Relaxed structures from a DFT study of an adlayer of OH on Al-terminated Al3Ta(110)

They can include metastable forms and reference structures, such as a clean host or a free molecule. Learned potentials proposed many of the starting structures, and made any amorphous part.

A slab (Al66HOTa18), relaxed in rev-vdW-DF2 with the first 48 atoms held:
86
Lattice="10.8783 0 0 -2.7196 12.8247 0 0 0 25" pbc="T T F"
Al 1.36 2.138 6
Al 4.079 2.138 6
Al 6.799 2.138 6
Al 9.518 2.138 6
Al -1.36 6.412 6
Al 1.36 6.412 6
Al 4.079 6.412 6
Al 6.799 6.412 6
Al -1.36 10.687 6
Al 1.36 10.687 6
Al 4.079 10.687 6
Al 6.799 10.687 6
Al 0 0 7.36
Ta 2.72 0 7.36
Al 5.439 0 7.36
Ta 8.159 0 7.36
Ta 0 4.275 7.36
Al 2.72 4.275 7.36
Ta 5.439 4.275 7.36
Al 8.159 4.275 7.36
Al 0 8.55 7.36
Ta 2.72 8.55 7.36
Al 5.439 8.55 7.36
Ta 8.159 8.55 7.36
Al 1.36 2.138 8.72
Al 4.079 2.138 8.72
Al 6.799 2.138 8.72
Al 9.518 2.138 8.72
Al -1.36 6.412 8.72
Al 1.36 6.412 8.72
Al 4.079 6.412 8.72
Al 6.799 6.412 8.72
Al -1.36 10.687 8.72
Al 1.36 10.687 8.72
Al 4.079 10.687 8.72
Al 6.799 10.687 8.72
Ta 0 0 10.079
Al 2.72 0 10.079
Ta 5.439 0 10.079
Al 8.159 0 10.079
Al 0 4.275 10.079
Ta 2.72 4.275 10.079
Al 5.439 4.275 10.079
Ta 8.159 4.275 10.079
Ta 0 8.55 10.079
Al 2.72 8.55 10.079
Ta 5.439 8.55 10.079
Al 8.159 8.55 10.079
Al 1.363 2.136 11.411
Al 4.077 2.139 11.413
Al 6.795 2.136 11.411
Al 9.523 2.136 11.411
Al 1.355 6.413 11.42
Al 4.086 6.411 11.419
Al 6.808 6.407 11.434
Al 9.512 6.407 11.433
Al -1.356 10.685 11.411
Al 1.36 10.688 11.41
Al 4.079 10.691 11.412
Al 6.797 10.684 11.413
Ta 2.726 0 12.788
Ta 8.161 0.013 12.799
Ta 0.005 4.281 12.788
Ta 5.443 4.281 12.788
Ta 8.163 8.547 12.75
Ta 2.726 8.559 12.793
Al 8.164 4.257 12.895
Al 5.442 0.004 13
Al 2.724 4.281 13.005
Al -0.001 8.541 13.015
Al 5.45 8.544 13.018
Al -2.713 12.821 13.007
Al 1.367 2.142 14.046
Al 4.082 2.143 14.048
Al -1.365 10.673 14.049
Al 1.359 10.687 14.048
Al 4.094 10.691 14.049
Al 6.799 2.147 14.059
Al 9.534 2.147 14.056
Al -1.353 6.414 14.14
Al 1.375 6.403 14.064
Al 4.077 6.402 14.064
Al 6.802 6.414 14.14
Al 6.818 10.676 14.052
O 8.164 6.156 15.466
H 8.164 5.32 15.975

A slab (Al66HOTa18), relaxed in rev-vdW-DF2 with the first 48 atoms held:
86
Lattice="10.8783 0 0 -2.7196 12.8247 0 0 0 25" pbc="T T F"
Al 1.36 2.138 6
Al 4.079 2.138 6
Al 6.799 2.138 6
Al 9.518 2.138 6
Al -1.36 6.412 6
Al 1.36 6.412 6
Al 4.079 6.412 6
Al 6.799 6.412 6
Al -1.36 10.687 6
Al 1.36 10.687 6
Al 4.079 10.687 6
Al 6.799 10.687 6
Al 0 0 7.36
Ta 2.72 0 7.36
Al 5.439 0 7.36
Ta 8.159 0 7.36
Ta 0 4.275 7.36
Al 2.72 4.275 7.36
Ta 5.439 4.275 7.36
Al 8.159 4.275 7.36
Al 0 8.55 7.36
Ta 2.72 8.55 7.36
Al 5.439 8.55 7.36
Ta 8.159 8.55 7.36
Al 1.36 2.138 8.72
Al 4.079 2.138 8.72
Al 6.799 2.138 8.72
Al 9.518 2.138 8.72
Al -1.36 6.412 8.72
Al 1.36 6.412 8.72
Al 4.079 6.412 8.72
Al 6.799 6.412 8.72
Al -1.36 10.687 8.72
Al 1.36 10.687 8.72
Al 4.079 10.687 8.72
Al 6.799 10.687 8.72
Ta 0 0 10.079
Al 2.72 0 10.079
Ta 5.439 0 10.079
Al 8.159 0 10.079
Al 0 4.275 10.079
Ta 2.72 4.275 10.079
Al 5.439 4.275 10.079
Ta 8.159 4.275 10.079
Ta 0 8.55 10.079
Al 2.72 8.55 10.079
Ta 5.439 8.55 10.079
Al 8.159 8.55 10.079
Al 1.363 2.14 11.412
Al 4.081 2.138 11.412
Al 6.797 2.14 11.41
Al 9.517 2.141 11.412
Al -1.358 6.416 11.411
Al 1.36 6.411 11.412
Al 4.079 6.412 11.41
Al 6.797 6.416 11.41
Al -1.368 10.688 11.433
Al 1.354 10.688 11.419
Al 4.085 10.688 11.42
Al 6.806 10.687 11.432
Ta 8.16 8.538 12.74
Ta 2.72 0 12.785
Ta 8.159 -0.001 12.785
Ta 0.003 4.265 12.797
Ta 5.437 4.274 12.788
Ta 2.717 8.544 12.794
Al -0.001 0.01 12.919
Al 2.721 4.272 13
Al 8.157 4.276 13.006
Al -0.011 8.567 13.024
Al 5.45 8.569 13.024
Al 2.72 12.823 13
Al 4.082 2.134 14.047
Al 6.8 2.132 14.046
Al 1.353 6.412 14.046
Al 4.087 6.416 14.045
Al 6.808 6.425 14.044
Al 9.508 6.422 14.046
Al 1.364 2.13 14.057
Al 9.512 2.129 14.055
Al -1.354 10.716 14.138
Al 1.366 10.703 14.063
Al 4.072 10.703 14.063
Al 6.793 10.714 14.138
O 8.159 10.858 15.497
H 8.159 10.098 16.112

A slab (Al66H3O3Ta18), relaxed in rev-vdW-DF2 with the first 48 atoms held:
90
Lattice="10.8783 0 0 -2.7196 12.8247 0 0 0 25" pbc="T T F"
Al 1.36 2.138 6
Al 4.079 2.138 6
Al 6.799 2.138 6
Al 9.518 2.138 6
Al -1.36 6.412 6
Al 1.36 6.412 6
Al 4.079 6.412 6
Al 6.799 6.412 6
Al -1.36 10.687 6
Al 1.36 10.687 6
Al 4.079 10.687 6
Al 6.799 10.687 6
Al 0 0 7.36
Ta 2.72 0 7.36
Al 5.439 0 7.36
Ta 8.159 0 7.36
Ta 0 4.275 7.36
Al 2.72 4.275 7.36
Ta 5.439 4.275 7.36
Al 8.159 4.275 7.36
Al 0 8.55 7.36
Ta 2.72 8.55 7.36
Al 5.439 8.55 7.36
Ta 8.159 8.55 7.36
Al 1.36 2.138 8.72
Al 4.079 2.138 8.72
Al 6.799 2.138 8.72
Al 9.518 2.138 8.72
Al -1.36 6.412 8.72
Al 1.36 6.412 8.72
Al 4.079 6.412 8.72
Al 6.799 6.412 8.72
Al -1.36 10.687 8.72
Al 1.36 10.687 8.72
Al 4.079 10.687 8.72
Al 6.799 10.687 8.72
Ta 0 0 10.079
Al 2.72 0 10.079
Ta 5.439 0 10.079
Al 8.159 0 10.079
Al 0 4.275 10.079
Ta 2.72 4.275 10.079
Al 5.439 4.275 10.079
Ta 8.159 4.275 10.079
Ta 0 8.55 10.079
Al 2.72 8.55 10.079
Ta 5.439 8.55 10.079
Al 8.159 8.55 10.079
Al 1.357 2.141 11.412
Al 4.08 2.133 11.408
Al 6.797 2.136 11.406
Al 9.52 2.143 11.411
Al 4.069 6.406 11.439
Al 6.808 6.405 11.44
Al -1.362 10.69 11.411
Al 1.362 10.689 11.411
Al 4.083 10.686 11.415
Al 6.796 10.687 11.414
Al -1.355 6.409 11.472
Al 1.355 6.409 11.474
Ta 8.156 0.02 12.799
Ta 0 4.287 12.763
Ta 5.436 4.271 12.769
Ta 2.724 8.552 12.76
Ta 8.155 8.552 12.76
Ta 0.001 12.822 12.812
Al 2.715 4.257 12.899
Al 8.162 4.261 12.891
Al -0.001 8.573 12.913
Al 10.875 0.003 13.002
Al 5.439 8.55 13.046
Al 2.721 12.821 12.998
Al 6.791 2.153 14.048
Al 4.078 2.149 14.051
Al 1.346 2.162 14.058
Al 9.536 2.167 14.053
Al 4.11 6.408 14.135
Al 6.766 6.41 14.136
Al -1.378 10.671 14.055
Al 1.374 10.671 14.055
Al 4.082 10.68 14.053
Al 6.799 10.68 14.052
Al 1.386 6.409 14.284
Al 9.494 6.411 14.282
O 2.831 6.105 15.493
O 8.047 6.1 15.487
O 0 6.76 15.511
H 2.856 5.257 15.978
H 8.023 5.25 15.97
H 0.001 7.596 16.019

A slab (Al66H3O3Ta18), relaxed in rev-vdW-DF2 with the first 48 atoms held:
90
Lattice="10.8783 0 0 -2.7196 12.8247 0 0 0 25" pbc="T T F"
Al 1.36 2.138 6
Al 4.079 2.138 6
Al 6.799 2.138 6
Al 9.518 2.138 6
Al -1.36 6.412 6
Al 1.36 6.412 6
Al 4.079 6.412 6
Al 6.799 6.412 6
Al -1.36 10.687 6
Al 1.36 10.687 6
Al 4.079 10.687 6
Al 6.799 10.687 6
Al 0 0 7.36
Ta 2.72 0 7.36
Al 5.439 0 7.36
Ta 8.159 0 7.36
Ta 0 4.275 7.36
Al 2.72 4.275 7.36
Ta 5.439 4.275 7.36
Al 8.159 4.275 7.36
Al 0 8.55 7.36
Ta 2.72 8.55 7.36
Al 5.439 8.55 7.36
Ta 8.159 8.55 7.36
Al 1.36 2.138 8.72
Al 4.079 2.138 8.72
Al 6.799 2.138 8.72
Al 9.518 2.138 8.72
Al -1.36 6.412 8.72
Al 1.36 6.412 8.72
Al 4.079 6.412 8.72
Al 6.799 6.412 8.72
Al -1.36 10.687 8.72
Al 1.36 10.687 8.72
Al 4.079 10.687 8.72
Al 6.799 10.687 8.72
Ta 0 0 10.079
Al 2.72 0 10.079
Ta 5.439 0 10.079
Al 8.159 0 10.079
Al 0 4.275 10.079
Ta 2.72 4.275 10.079
Al 5.439 4.275 10.079
Ta 8.159 4.275 10.079
Ta 0 8.55 10.079
Al 2.72 8.55 10.079
Ta 5.439 8.55 10.079
Al 8.159 8.55 10.079
Al 1.36 2.141 11.406
Al 4.078 2.143 11.408
Al 6.802 2.135 11.412
Al 9.519 2.134 11.412
Al -1.357 6.415 11.412
Al 1.356 6.416 11.414
Al 4.077 6.412 11.41
Al 6.801 6.411 11.409
Al -1.37 10.69 11.439
Al 1.369 10.694 11.441
Al 4.084 10.691 11.474
Al 6.795 10.685 11.473
Ta 2.721 0.009 12.766
Ta 0.003 4.26 12.798
Ta 5.438 4.277 12.812
Ta 8.161 8.537 12.751
Ta 2.714 8.551 12.76
Ta 5.441 12.815 12.766
Al -0.001 0.009 12.909
Al 5.442 0.021 12.896
Al 5.444 8.538 12.912
Al 2.717 4.278 12.998
Al 8.162 4.27 13.001
Al -0.006 8.567 13.056
Al 1.364 2.123 14.047
Al -1.359 6.421 14.046
Al 1.358 6.425 14.049
Al 4.079 2.126 14.051
Al 6.814 2.113 14.059
Al 9.504 2.11 14.054
Al 4.065 6.433 14.054
Al 6.814 6.429 14.052
Al -1.325 10.725 14.138
Al 1.327 10.699 14.139
Al 4.05 10.696 14.283
Al 6.809 10.736 14.281
O 5.436 10.302 15.509
O 2.609 11.002 15.495
O 8.264 10.966 15.512
H 5.416 9.418 15.926
H 2.585 11.848 15.983
H 8.282 10.331 16.252

A slab (Al66H3O3Ta18), relaxed in rev-vdW-DF2 with the first 48 atoms held:
90
Lattice="10.8783 0 0 -2.7196 12.8247 0 0 0 25" pbc="T T F"
Al 1.36 2.138 6
Al 4.079 2.138 6
Al 6.799 2.138 6
Al 9.518 2.138 6
Al -1.36 6.412 6
Al 1.36 6.412 6
Al 4.079 6.412 6
Al 6.799 6.412 6
Al -1.36 10.687 6
Al 1.36 10.687 6
Al 4.079 10.687 6
Al 6.799 10.687 6
Al 0 0 7.36
Ta 2.72 0 7.36
Al 5.439 0 7.36
Ta 8.159 0 7.36
Ta 0 4.275 7.36
Al 2.72 4.275 7.36
Ta 5.439 4.275 7.36
Al 8.159 4.275 7.36
Al 0 8.55 7.36
Ta 2.72 8.55 7.36
Al 5.439 8.55 7.36
Ta 8.159 8.55 7.36
Al 1.36 2.138 8.72
Al 4.079 2.138 8.72
Al 6.799 2.138 8.72
Al 9.518 2.138 8.72
Al -1.36 6.412 8.72
Al 1.36 6.412 8.72
Al 4.079 6.412 8.72
Al 6.799 6.412 8.72
Al -1.36 10.687 8.72
Al 1.36 10.687 8.72
Al 4.079 10.687 8.72
Al 6.799 10.687 8.72
Ta 0 0 10.079
Al 2.72 0 10.079
Ta 5.439 0 10.079
Al 8.159 0 10.079
Al 0 4.275 10.079
Ta 2.72 4.275 10.079
Al 5.439 4.275 10.079
Ta 8.159 4.275 10.079
Ta 0 8.55 10.079
Al 2.72 8.55 10.079
Ta 5.439 8.55 10.079
Al 8.159 8.55 10.079
Al 1.359 2.134 11.413
Al 4.076 2.137 11.408
Al 6.798 2.138 11.405
Al 9.524 2.136 11.409
Al 1.356 6.416 11.416
Al 4.089 6.416 11.421
Al 6.804 6.404 11.438
Al 9.508 6.405 11.427
Al -1.342 10.678 11.437
Al 4.068 10.695 11.443
Al 6.795 10.685 11.429
Al 1.36 10.687 11.471
Ta 8.155 8.543 12.74
Ta 8.164 0.025 12.792
Ta -0.002 4.299 12.803
Ta 5.442 4.26 12.798
Ta 2.723 8.56 12.754
Ta 0.004 12.823 12.754
Al 5.436 0.01 12.905
Al 8.159 4.258 12.893
Al 0.001 8.531 12.907
Al 2.721 4.287 13.006
Al 5.441 8.555 13.044
Al -2.708 12.813 13.024
Al 1.374 2.13 14.046
Al 4.054 2.122 14.046
Al 6.802 2.136 14.054
Al 9.55 2.147 14.052
Al 1.393 6.429 14.063
Al 4.07 6.421 14.063
Al 6.781 6.416 14.143
Al 9.505 6.434 14.14
Al -1.396 10.686 14.132
Al 4.119 10.681 14.145
Al 6.81 10.672 14.074
Al 1.369 10.682 14.286
O 8.148 6.148 15.466
O -0.09 10.387 15.476
O 2.816 10.98 15.494
H 8.151 5.299 15.954
H -0.121 9.556 15.991
H 2.843 11.814 16.005

A slab (Al66H3O3Ta18), relaxed in rev-vdW-DF2 with the first 48 atoms held:
90
Lattice="10.8783 0 0 -2.7196 12.8247 0 0 0 25" pbc="T T F"
Al 1.36 2.138 6
Al 4.079 2.138 6
Al 6.799 2.138 6
Al 9.518 2.138 6
Al -1.36 6.412 6
Al 1.36 6.412 6
Al 4.079 6.412 6
Al 6.799 6.412 6
Al -1.36 10.687 6
Al 1.36 10.687 6
Al 4.079 10.687 6
Al 6.799 10.687 6
Al 0 0 7.36
Ta 2.72 0 7.36
Al 5.439 0 7.36
Ta 8.159 0 7.36
Ta 0 4.275 7.36
Al 2.72 4.275 7.36
Ta 5.439 4.275 7.36
Al 8.159 4.275 7.36
Al 0 8.55 7.36
Ta 2.72 8.55 7.36
Al 5.439 8.55 7.36
Ta 8.159 8.55 7.36
Al 1.36 2.138 8.72
Al 4.079 2.138 8.72
Al 6.799 2.138 8.72
Al 9.518 2.138 8.72
Al -1.36 6.412 8.72
Al 1.36 6.412 8.72
Al 4.079 6.412 8.72
Al 6.799 6.412 8.72
Al -1.36 10.687 8.72
Al 1.36 10.687 8.72
Al 4.079 10.687 8.72
Al 6.799 10.687 8.72
Ta 0 0 10.079
Al 2.72 0 10.079
Ta 5.439 0 10.079
Al 8.159 0 10.079
Al 0 4.275 10.079
Ta 2.72 4.275 10.079
Al 5.439 4.275 10.079
Ta 8.159 4.275 10.079
Ta 0 8.55 10.079
Al 2.72 8.55 10.079
Ta 5.439 8.55 10.079
Al 8.159 8.55 10.079
Al 1.366 2.14 11.407
Al 4.079 2.14 11.412
Al 6.791 2.133 11.411
Al 9.521 2.133 11.407
Al 1.354 6.41 11.419
Al 4.081 6.411 11.415
Al 6.808 6.407 11.426
Al 9.516 6.408 11.434
Al -1.37 10.69 11.435
Al 1.361 10.688 11.426
Al 4.091 10.685 11.436
Al 6.793 10.688 11.469
Ta 8.158 8.552 12.72
Ta 2.725 0.008 12.782
Ta 8.154 0.011 12.765
Ta 0.005 4.261 12.798
Ta 5.434 4.298 12.801
Ta 2.714 8.55 12.785
Al -0.001 0.011 12.9
Al 8.159 4.257 12.895
Al 5.446 8.535 12.909
Al 2.719 4.284 12.995
Al -0.015 8.548 13.044
Al 2.72 12.822 13.017
Al 1.371 2.134 14.047
Al 4.089 2.144 14.046
Al 6.795 2.133 14.058
Al 9.504 2.124 14.057
Al -1.353 6.425 14.136
Al 1.352 6.402 14.062
Al 4.06 6.412 14.066
Al 6.812 6.447 14.131
Al -1.335 10.663 14.127
Al 1.352 10.687 14.07
Al 4.047 10.702 14.135
Al 6.796 10.677 14.278
O 8.164 6.157 15.457
O 5.344 10.393 15.482
O 8.248 10.964 15.476
H 8.16 5.303 15.936
H 5.311 9.56 15.993
H 8.277 11.794 15.991

A slab (Al66H6O6Ta18), relaxed in rev-vdW-DF2 with the first 48 atoms held:
96
Lattice="10.8783 0 0 -2.7196 12.8247 0 0 0 25" pbc="T T F"
Al 1.36 2.138 6
Al 4.079 2.138 6
Al 6.799 2.138 6
Al 9.518 2.138 6
Al -1.36 6.412 6
Al 1.36 6.412 6
Al 4.079 6.412 6
Al 6.799 6.412 6
Al -1.36 10.687 6
Al 1.36 10.687 6
Al 4.079 10.687 6
Al 6.799 10.687 6
Al 0 0 7.36
Ta 2.72 0 7.36
Al 5.439 0 7.36
Ta 8.159 0 7.36
Ta 0 4.275 7.36
Al 2.72 4.275 7.36
Ta 5.439 4.275 7.36
Al 8.159 4.275 7.36
Al 0 8.55 7.36
Ta 2.72 8.55 7.36
Al 5.439 8.55 7.36
Ta 8.159 8.55 7.36
Al 1.36 2.138 8.72
Al 4.079 2.138 8.72
Al 6.799 2.138 8.72
Al 9.518 2.138 8.72
Al -1.36 6.412 8.72
Al 1.36 6.412 8.72
Al 4.079 6.412 8.72
Al 6.799 6.412 8.72
Al -1.36 10.687 8.72
Al 1.36 10.687 8.72
Al 4.079 10.687 8.72
Al 6.799 10.687 8.72
Ta 0 0 10.079
Al 2.72 0 10.079
Ta 5.439 0 10.079
Al 8.159 0 10.079
Al 0 4.275 10.079
Ta 2.72 4.275 10.079
Al 5.439 4.275 10.079
Ta 8.159 4.275 10.079
Ta 0 8.55 10.079
Al 2.72 8.55 10.079
Ta 5.439 8.55 10.079
Al 8.159 8.55 10.079
Al 1.361 2.137 11.41
Al 4.084 2.138 11.412
Al 6.792 2.135 11.412
Al 9.518 2.137 11.409
Al -1.372 10.696 11.431
Al 1.361 10.689 11.425
Al 4.091 10.687 11.438
Al -1.353 6.415 11.474
Al 1.356 6.413 11.476
Al 4.074 6.409 11.464
Al 6.799 6.409 11.465
Al 6.799 10.694 11.471
Ta 2.718 8.543 12.739
Ta 8.16 8.555 12.712
Ta 2.723 -0.001 12.812
Ta 8.158 0.005 12.784
Ta 0.004 4.266 12.77
Ta 5.431 4.292 12.766
Al 5.443 8.583 12.825
Al 10.871 0.007 12.921
Al 2.726 4.245 12.909
Al 8.151 4.252 12.901
Al -0.006 8.599 12.907
Al 2.729 12.812 13.04
Al 6.79 2.15 14.047
Al 1.358 2.147 14.054
Al 9.514 2.142 14.051
Al 4.102 2.156 14.051
Al -1.348 10.654 14.135
Al 1.382 10.657 14.075
Al 4.055 10.66 14.142
Al 6.801 6.529 14.249
Al 1.37 6.415 14.262
Al 9.507 6.437 14.251
Al 4.075 6.499 14.257
Al 6.803 10.64 14.289
O 2.745 5.999 15.498
O 8.131 6.013 15.479
O -0.001 6.833 15.471
O 5.435 7.005 15.511
O 5.356 10.237 15.456
O 8.245 10.942 15.502
H 2.747 5.086 15.848
H 8.126 5.095 15.818
H 5.335 9.316 15.799
H 0.004 7.704 15.915
H 8.267 11.78 16.008
H 5.444 6.502 16.348

A slab (Al66H6O6Ta18), relaxed in rev-vdW-DF2 with the first 48 atoms held:
96
Lattice="10.8783 0 0 -2.7196 12.8247 0 0 0 25" pbc="T T F"
Al 1.36 2.138 6
Al 4.079 2.138 6
Al 6.799 2.138 6
Al 9.518 2.138 6
Al -1.36 6.412 6
Al 1.36 6.412 6
Al 4.079 6.412 6
Al 6.799 6.412 6
Al -1.36 10.687 6
Al 1.36 10.687 6
Al 4.079 10.687 6
Al 6.799 10.687 6
Al 0 0 7.36
Ta 2.72 0 7.36
Al 5.439 0 7.36
Ta 8.159 0 7.36
Ta 0 4.275 7.36
Al 2.72 4.275 7.36
Ta 5.439 4.275 7.36
Al 8.159 4.275 7.36
Al 0 8.55 7.36
Ta 2.72 8.55 7.36
Al 5.439 8.55 7.36
Ta 8.159 8.55 7.36
Al 1.36 2.138 8.72
Al 4.079 2.138 8.72
Al 6.799 2.138 8.72
Al 9.518 2.138 8.72
Al -1.36 6.412 8.72
Al 1.36 6.412 8.72
Al 4.079 6.412 8.72
Al 6.799 6.412 8.72
Al -1.36 10.687 8.72
Al 1.36 10.687 8.72
Al 4.079 10.687 8.72
Al 6.799 10.687 8.72
Ta 0 0 10.079
Al 2.72 0 10.079
Ta 5.439 0 10.079
Al 8.159 0 10.079
Al 0 4.275 10.079
Ta 2.72 4.275 10.079
Al 5.439 4.275 10.079
Ta 8.159 4.275 10.079
Ta 0 8.55 10.079
Al 2.72 8.55 10.079
Ta 5.439 8.55 10.079
Al 8.159 8.55 10.079
Al 1.362 2.135 11.409
Al 4.084 2.134 11.412
Al 6.792 2.131 11.411
Al 9.519 2.133 11.408
Al -1.372 10.695 11.43
Al 1.36 10.688 11.424
Al 4.088 10.689 11.432
Al -1.353 6.414 11.473
Al 1.356 6.411 11.475
Al 4.075 6.411 11.472
Al 6.797 6.411 11.472
Al 6.801 10.696 11.463
Ta 2.714 8.54 12.734
Ta 8.161 8.557 12.712
Ta 8.157 0.004 12.782
Ta 0.003 4.261 12.768
Ta 5.431 4.287 12.768
Al 5.441 8.588 12.829
Ta 0.005 12.82 12.813
Al 2.724 4.233 12.91
Al 8.152 4.238 12.904
Al -0.005 8.593 12.903
Al 8.149 12.822 12.917
Al 2.732 12.799 13.043
Al 6.787 2.143 14.047
Al 1.356 2.139 14.054
Al 4.103 2.148 14.05
Al 9.516 2.135 14.05
Al -1.35 10.643 14.134
Al 4.055 10.627 14.135
Al 1.384 10.65 14.075
Al 9.51 6.429 14.247
Al 1.365 6.41 14.257
Al 4.076 6.455 14.267
Al 6.795 6.48 14.259
Al 6.813 10.598 14.272
O 2.725 6.021 15.491
O 8.148 6.034 15.474
O -0.002 6.834 15.464
O 5.434 6.958 15.457
O 5.361 10.246 15.518
O 8.238 10.978 15.499
H 5.422 7.879 15.793
H 2.737 5.156 15.943
H 8.133 5.162 15.915
H 0.001 7.707 15.905
H 8.274 11.864 15.915
H 5.346 10.849 16.287

A slab (Al66H6O6Ta18), relaxed in rev-vdW-DF2 with the first 48 atoms held:
96
Lattice="10.8783 0 0 -2.7196 12.8247 0 0 0 25" pbc="T T F"
Al 1.36 2.138 6
Al 4.079 2.138 6
Al 6.799 2.138 6
Al 9.518 2.138 6
Al -1.36 6.412 6
Al 1.36 6.412 6
Al 4.079 6.412 6
Al 6.799 6.412 6
Al -1.36 10.687 6
Al 1.36 10.687 6
Al 4.079 10.687 6
Al 6.799 10.687 6
Al 0 0 7.36
Ta 2.72 0 7.36
Al 5.439 0 7.36
Ta 8.159 0 7.36
Ta 0 4.275 7.36
Al 2.72 4.275 7.36
Ta 5.439 4.275 7.36
Al 8.159 4.275 7.36
Al 0 8.55 7.36
Ta 2.72 8.55 7.36
Al 5.439 8.55 7.36
Ta 8.159 8.55 7.36
Al 1.36 2.138 8.72
Al 4.079 2.138 8.72
Al 6.799 2.138 8.72
Al 9.518 2.138 8.72
Al -1.36 6.412 8.72
Al 1.36 6.412 8.72
Al 4.079 6.412 8.72
Al 6.799 6.412 8.72
Al -1.36 10.687 8.72
Al 1.36 10.687 8.72
Al 4.079 10.687 8.72
Al 6.799 10.687 8.72
Ta 0 0 10.079
Al 2.72 0 10.079
Ta 5.439 0 10.079
Al 8.159 0 10.079
Al 0 4.275 10.079
Ta 2.72 4.275 10.079
Al 5.439 4.275 10.079
Ta 8.159 4.275 10.079
Ta 0 8.55 10.079
Al 2.72 8.55 10.079
Ta 5.439 8.55 10.079
Al 8.159 8.55 10.079
Al 1.361 2.136 11.407
Al 4.083 2.135 11.408
Al 6.792 2.133 11.407
Al 9.52 2.136 11.405
Al -1.374 10.695 11.431
Al 1.362 10.688 11.425
Al 4.091 10.684 11.433
Al -1.354 6.416 11.473
Al 1.358 6.414 11.476
Al 4.077 6.412 11.467
Al 6.797 6.413 11.465
Al 6.799 10.691 11.467
Ta 2.722 8.542 12.747
Ta 8.158 8.556 12.721
Ta 8.158 0.01 12.767
Ta 0.005 4.265 12.768
Ta 5.432 4.28 12.753
Ta 0.002 12.823 12.81
Al 10.87 0.008 12.914
Al 2.725 4.232 12.905
Al 8.153 4.238 12.896
Al -0.005 8.599 12.907
Al 5.446 8.583 12.873
Al 2.729 12.811 13.03
Al 4.104 2.15 14.047
Al 6.79 2.143 14.042
Al 9.514 2.14 14.047
Al 1.356 2.144 14.053
Al -1.349 10.655 14.134
Al 1.378 10.661 14.075
Al 4.04 10.677 14.132
Al -1.357 6.429 14.245
Al 6.811 6.442 14.244
Al 1.36 6.41 14.258
Al 4.065 6.431 14.258
Al 6.803 10.67 14.282
O 2.713 6.01 15.493
O 8.167 6.023 15.472
O 5.443 6.703 15.498
O 0 6.851 15.468
O 5.341 10.506 15.505
O 8.246 10.956 15.505
H 2.72 5.136 15.93
H 8.164 5.146 15.903
H 0.005 7.736 15.883
H 8.277 11.806 15.99
H 5.451 7.442 16.134
H 5.303 9.798 16.177

A slab (Al66H6O6Ta18), relaxed in rev-vdW-DF2 with the first 48 atoms held:
96
Lattice="10.8783 0 0 -2.7196 12.8247 0 0 0 25" pbc="T T F"
Al 1.36 2.138 6
Al 4.079 2.138 6
Al 6.799 2.138 6
Al 9.518 2.138 6
Al -1.36 6.412 6
Al 1.36 6.412 6
Al 4.079 6.412 6
Al 6.799 6.412 6
Al -1.36 10.687 6
Al 1.36 10.687 6
Al 4.079 10.687 6
Al 6.799 10.687 6
Al 0 0 7.36
Ta 2.72 0 7.36
Al 5.439 0 7.36
Ta 8.159 0 7.36
Ta 0 4.275 7.36
Al 2.72 4.275 7.36
Ta 5.439 4.275 7.36
Al 8.159 4.275 7.36
Al 0 8.55 7.36
Ta 2.72 8.55 7.36
Al 5.439 8.55 7.36
Ta 8.159 8.55 7.36
Al 1.36 2.138 8.72
Al 4.079 2.138 8.72
Al 6.799 2.138 8.72
Al 9.518 2.138 8.72
Al -1.36 6.412 8.72
Al 1.36 6.412 8.72
Al 4.079 6.412 8.72
Al 6.799 6.412 8.72
Al -1.36 10.687 8.72
Al 1.36 10.687 8.72
Al 4.079 10.687 8.72
Al 6.799 10.687 8.72
Ta 0 0 10.079
Al 2.72 0 10.079
Ta 5.439 0 10.079
Al 8.159 0 10.079
Al 0 4.275 10.079
Ta 2.72 4.275 10.079
Al 5.439 4.275 10.079
Ta 8.159 4.275 10.079
Ta 0 8.55 10.079
Al 2.72 8.55 10.079
Ta 5.439 8.55 10.079
Al 8.159 8.55 10.079
Al 1.359 2.137 11.416
Al 4.085 2.135 11.417
Al 6.799 2.136 11.428
Al 9.511 2.139 11.423
Al -1.369 10.697 11.43
Al 1.358 10.691 11.419
Al 4.081 10.693 11.417
Al 6.812 10.697 11.428
Al -1.351 6.415 11.47
Al 1.361 6.409 11.476
Al 4.076 6.414 11.474
Al 6.79 6.422 11.469
Ta 5.432 4.279 12.742
Ta 8.164 8.541 12.723
Al 8.152 4.242 12.827
Ta 0.002 4.261 12.753
Ta 2.717 8.543 12.756
Ta 0.002 12.818 12.818
Ta 5.442 12.809 12.775
Al 10.87 0.031 12.923
Al 2.723 4.228 12.896
Al -0.005 8.597 12.92
Al 5.446 8.595 12.915
Al 5.453 0.011 13.042
Al 1.354 2.165 14.072
Al 4.095 2.17 14.062
Al 6.777 2.202 14.126
Al 9.512 2.187 14.134
Al -1.362 10.669 14.135
Al 1.389 10.68 14.063
Al 4.068 10.69 14.059
Al 6.804 10.667 14.129
Al 1.361 6.409 14.257
Al 4.077 6.415 14.254
Al 6.796 6.379 14.252
Al 9.516 6.389 14.254
O 8.158 5.909 15.45
O 8.136 2.493 15.495
O 2.72 5.986 15.476
O -0.006 6.809 15.477
O 5.445 6.815 15.474
O 8.159 10.934 15.468
H 8.159 4.999 15.815
H 2.723 5.11 15.91
H -0.013 7.675 15.928
H 5.458 7.685 15.918
H 8.165 11.791 15.942
H 8.126 1.798 16.182
